Relaxed surfaces of Ti5CN3 (R3)

Miller indices refer to the conventional cell with roughly a = 8.0 Å, c = 36.7 Å. A slab's termination, or an adsorbate's site, needn't be the most stable one. Unless it was free, the lattice is the bulk crystal's, which may come from another functional.

A (10-14) slab (14 C, 42 N and 70 Ti atoms), relaxed in r2SCAN with the first 50 atoms held:
126
Lattice="7.9632 0 0 0 15.2955 0 0 0 26.1594" pbc="T T F"
Ti 4.514 6.417 11.005
Ti 5.168 3.563 11.113
C 5.123 11.132 11.118
Ti 5.73 0.558 11.243
N 5.704 8.167 11.292
N 6.256 5.248 11.427
Ti 6.801 9.964 11.549
Ti 6.311 12.87 11.458
N 6.799 2.291 11.581
Ti 7.327 6.946 11.724
N 7.387 14.7 11.72
Ti 0 4.044 11.923
C 0 11.697 11.919
Ti 0.501 1.174 12.039
N 1.137 5.841 12.216
Ti 1.118 13.427 12.198
Ti 1.74 10.566 12.349
N 1.732 2.882 12.367
Ti 2.324 7.589 12.562
Ti 2.86 4.64 12.682
C 2.849 12.327 12.681
Ti 3.402 1.775 12.861
N 3.401 9.357 12.874
N 3.982 6.441 12.996
Ti 3.982 14.073 13.008
Ti 4.458 11.173 13.135
N 4.549 3.474 13.151
Ti 5.107 8.143 13.298
Ti 5.698 5.259 13.505
C 5.684 12.92 13.469
Ti 6.299 2.386 13.65
N 6.833 7.027 13.797
Ti 6.918 14.652 13.783
N 7.395 4.094 13.978
Ti 7.385 11.775 13.957
N 0 1.171 14.085
Ti 0.586 5.863 14.171
Ti 0 8.676 14.192
Ti 1.164 2.907 14.343
C 0.571 13.494 14.259
N 1.697 7.617 14.582
Ti 1.677 0.013 14.657
N 2.26 4.676 14.748
Ti 2.32 12.406 14.774
N 2.844 1.766 14.86
Ti 2.927 9.331 14.894
C 3.412 14.099 15.037
Ti 3.387 6.427 15.058
Ti 3.982 3.49 15.216
N 3.982 11.127 15.225
Ti 7.588 13.172 7.496
Ti 0.319 10.133 7.557
N 0.795 14.639 7.661
C 1.811 8.889 7.892
Ti 1.943 1.032 8.157
N 2.954 2.787 8.304
Ti 2.394 13.544 8.33
Ti 2.986 10.563 8.379
Ti 3.394 7.715 8.481
N 4.02 12.341 8.53
N 3.498 15.242 8.452
Ti 3.974 4.374 8.72
C 4.604 9.321 8.668
Ti 4.615 1.66 8.863
Ti 5.117 14.125 8.933
N 5.718 3.497 8.987
Ti 5.67 11.172 9.106
N 6.294 0.573 9.201
N 6.875 12.953 9.308
Ti 6.288 8.217 9.369
C 7.409 9.927 9.44
Ti 6.882 5.18 9.518
Ti 7.292 2.329 9.634
N 7.898 6.943 9.67
Ti 7.944 14.753 9.706
N 0.523 4.093 9.849
Ti 1.159 8.709 9.853
Ti 0.547 11.694 9.916
N 1.159 1.153 10.003
Ti 2.144 2.971 10.249
Ti 1.639 5.847 10.239
N 1.749 13.529 10.194
C 2.283 10.53 10.339
N 2.846 7.564 10.437
Ti 2.874 15.258 10.543
N 3.396 4.637 10.625
Ti 3.375 12.249 10.657
Ti 3.97 9.345 10.836
N 4.571 8.2 15.344
Ti 4.529 0.565 15.385
Ti 5.151 12.923 15.424
N 5.152 5.281 15.555
N 5.715 2.357 15.704
Ti 5.702 9.973 15.684
Ti 6.248 7.082 15.846
C 6.252 14.687 15.83
Ti 6.797 4.088 15.899
N 6.825 11.695 15.989
Ti 7.346 1.109 16.148
N 7.422 8.742 16.195
Ti 7.954 13.473 16.282
Ti 1.283 7.706 16.528
Ti 0.562 10.484 16.59
C 1.132 0.041 16.732
Ti 1.88 4.711 16.717
Ti 2.415 1.776 16.867
N 1.716 12.279 16.897
N 2.285 9.364 16.972
Ti 3.378 11.03 17.122
Ti 2.806 14.138 17.075
N 2.798 6.434 17.15
N 3.397 3.552 17.338
Ti 3.974 8.219 17.263
C 3.958 0.603 17.464
Ti 4.543 5.437 17.453
Ti 5.136 2.27 17.64
N 5.052 10.001 17.726
Ti 5.672 14.686 17.809
N 5.579 7.11 17.892
Ti 6.239 11.707 17.912
Ti 6.604 8.864 18.038
C 6.741 1.045 18.24
N 7.271 13.462 18.424
N 7.782 10.61 18.507
Ti 0.319 15.187 18.598
Ti 0.865 12.256 18.691
